Relaxed point defects in SiAs2 (Pnma)

Each is one defect in a periodic cell, named by the atoms that it adds and removes. Nearby atoms may have rearranged, and its site needn't be the most stable one. Unless it was free, the lattice is the bulk crystal's, which may come from another functional.

One interstitial H atom (As48HSi24, charge +1), loosely relaxed in r2SCAN+rVV10:
73
Lattice="10.4846 0 0 0 10.9151 0 0 0 14.7285" pbc="T T T"
As 2.21 2.707 0.658
As 2.18 6.331 0.663
As 2.21 9.957 0.658
As 0.867 0.869 1.646
As 5.367 0.877 1.636
As 5.368 4.532 1.628
As 5.365 8.135 1.627
As 0.832 4.5 1.662
As 0.832 8.151 1.662
Si 3.996 2.708 2.241
Si 3.963 6.331 2.249
Si 3.995 9.957 2.242
As 8.372 2.707 2.874
As 8.406 6.337 2.895
As 8.366 9.966 2.869
Si 6.934 0.876 3.416
Si 6.935 4.532 3.406
Si 6.933 8.132 3.405
Si 1.845 0.878 3.848
Si 1.696 4.518 3.929
Si 1.697 8.153 3.929
As 3.176 2.732 4.474
As 3.138 6.341 4.47
As 3.178 9.95 4.474
Si 9.125 2.822 5.1
Si 9.214 6.335 5.122
Si 9.125 9.847 5.093
As 10.462 0.877 5.327
As 6.063 0.874 5.685
As 0.136 4.527 5.733
As 6.069 4.529 5.686
As 0.135 8.148 5.731
As 6.071 8.134 5.687
H 0.548 0.874 6.741
As 7.392 2.701 6.717
As 7.429 6.337 6.708
As 7.395 9.972 6.715
As 3.056 0.914 8.089
As 3.066 4.553 8.057
As 3.067 8.19 8.057
As 10.392 2.725 9.037
As 10.384 6.369 9.019
As 10.392 10.014 9.035
As 4.416 2.741 9.057
As 4.419 6.376 9.055
As 4.417 10.012 9.058
Si 1.283 4.555 9.641
Si 1.283 8.187 9.639
Si 1.282 0.913 9.683
As 7.346 0.911 10.259
As 7.349 4.55 10.255
As 7.349 8.185 10.254
Si 8.786 2.735 10.785
Si 8.792 6.373 10.78
Si 8.785 10.012 10.783
Si 3.557 2.738 11.337
Si 3.553 6.375 11.328
Si 3.557 10.011 11.337
As 2.126 0.912 11.886
As 2.112 4.551 11.856
As 2.11 8.189 11.855
Si 6.525 0.918 12.476
Si 6.528 4.56 12.473
Si 6.528 8.193 12.472
As 9.666 2.744 13.049
As 9.667 6.38 13.047
As 9.666 10.019 13.046
As 5.15 2.739 13.094
As 5.144 6.374 13.09
As 5.15 10.009 13.095
As 8.318 0.918 14.049
As 8.316 4.558 14.049
As 8.316 8.194 14.048

One interstitial H atom (As48HSi24, charge -1), relaxed in r2SCAN+rVV10:
73
Lattice="10.4846 0 0 0 10.9151 0 0 0 14.7285" pbc="T T T"
As 2.17 9.994 0.648
As 2.218 2.713 0.66
As 2.207 6.342 0.653
As 0.819 0.904 1.629
As 5.385 0.877 1.63
As 0.833 4.524 1.637
As 5.379 4.53 1.638
As 0.819 8.147 1.627
As 5.353 8.158 1.609
Si 4.01 2.702 2.239
Si 3.991 6.347 2.231
Si 3.973 9.974 2.21
As 8.532 9.993 2.838
As 8.396 2.746 2.854
As 8.293 6.488 2.897
Si 7.013 0.838 3.373
Si 6.988 4.58 3.391
Si 6.771 8.477 3.514
Si 1.685 0.895 3.901
Si 1.701 4.527 3.908
Si 1.682 8.164 3.898
H 5.936 9.793 3.877
As 3.141 2.709 4.437
As 3.135 6.357 4.431
As 3.117 9.991 4.418
Si 9.205 6.36 5.04
Si 9.221 2.723 5.061
Si 9.25 9.988 5.079
As 6.114 0.867 5.614
As 0.13 0.914 5.687
As 0.114 4.548 5.665
As 6.096 4.523 5.659
As 0.13 8.157 5.687
As 6.114 8.113 5.811
As 7.443 2.704 6.642
As 7.488 6.286 6.701
As 7.475 10.011 6.667
As 3.058 0.919 8.022
As 3.052 4.558 8.027
As 3.055 8.199 8.028
As 4.408 2.744 9.024
As 10.372 2.739 8.999
As 4.405 6.383 9.028
As 10.376 6.381 9.004
As 4.41 10.022 9.028
As 10.378 10.017 9.005
Si 1.276 0.925 9.612
Si 1.271 4.56 9.615
Si 1.277 8.199 9.621
As 7.339 0.921 10.231
As 7.338 4.555 10.233
As 7.338 8.194 10.231
Si 8.783 2.744 10.763
Si 8.779 6.381 10.762
Si 8.778 10.021 10.76
Si 3.542 2.747 11.297
Si 3.54 6.381 11.299
Si 3.544 10.02 11.299
As 2.103 0.922 11.828
As 2.098 4.559 11.832
As 2.103 8.198 11.837
Si 6.51 0.927 12.446
Si 6.515 4.566 12.45
Si 6.51 8.202 12.447
As 9.655 2.753 13.031
As 9.652 6.393 13.028
As 9.654 10.025 13.025
As 5.129 2.745 13.064
As 5.128 6.381 13.066
As 5.129 10.021 13.064
As 8.3 0.925 14.023
As 8.301 4.568 14.033
As 8.295 8.206 14.03

One interstitial H atom (As48HSi24, atomic moments summing to 0.5 μB), relaxed in r2SCAN+rVV10:
73
Lattice="10.4846 0 0 0 10.9151 0 0 0 14.7285" pbc="T T T"
As 2.201 6.34 0.643
As 2.138 9.989 0.624
As 2.183 2.715 0.66
As 0.815 0.898 1.648
As 5.371 0.873 1.613
As 5.366 4.514 1.631
As 0.824 8.136 1.638
As 5.334 8.159 1.573
As 0.838 4.541 1.667
Si 3.987 2.694 2.239
Si 3.986 6.338 2.223
Si 3.942 9.975 2.182
As 8.41 2.77 2.845
As 8.52 10.014 2.829
As 8.268 6.471 2.926
Si 7.012 0.88 3.354
Si 6.944 4.561 3.407
Si 6.744 8.512 3.477
Si 1.699 0.892 3.911
Si 1.728 4.529 3.924
Si 1.703 8.151 3.904
H 5.926 9.776 3.88
As 3.167 6.356 4.44
As 3.132 9.983 4.412
As 3.155 2.702 4.452
Si 9.236 2.723 5.062
Si 9.218 6.365 5.088
Si 9.257 9.986 5.067
As 6.116 0.865 5.621
As 0.134 0.907 5.693
As 0.128 4.549 5.67
As 6.091 4.507 5.686
As 0.145 8.168 5.696
As 6.132 8.106 5.808
As 7.457 2.689 6.645
As 7.49 6.275 6.724
As 7.476 9.998 6.665
As 3.061 0.922 8.035
As 3.056 4.559 8.035
As 3.055 8.2 8.041
As 4.418 2.747 9.027
As 10.371 2.741 8.993
As 4.414 6.384 9.027
As 10.373 6.383 9
As 4.417 10.022 9.03
As 10.374 10.018 8.995
Si 1.269 0.924 9.61
Si 1.267 4.561 9.612
Si 1.267 8.202 9.62
As 7.339 0.922 10.228
As 7.341 4.557 10.233
As 7.341 8.196 10.228
Si 8.783 2.744 10.758
Si 8.781 6.382 10.759
Si 8.78 10.023 10.754
Si 3.542 2.748 11.296
Si 3.542 6.383 11.3
Si 3.542 10.023 11.298
As 2.101 0.924 11.824
As 2.099 4.561 11.826
As 2.104 8.198 11.831
Si 6.515 0.928 12.446
Si 6.517 4.566 12.449
Si 6.516 8.206 12.444
As 9.655 2.754 13.027
As 9.656 6.396 13.026
As 9.651 10.03 13.019
As 5.131 2.745 13.06
As 5.135 6.384 13.06
As 5.133 10.021 13.058
As 8.303 0.928 14.024
As 8.305 4.571 14.028
As 8.301 8.208 14.026
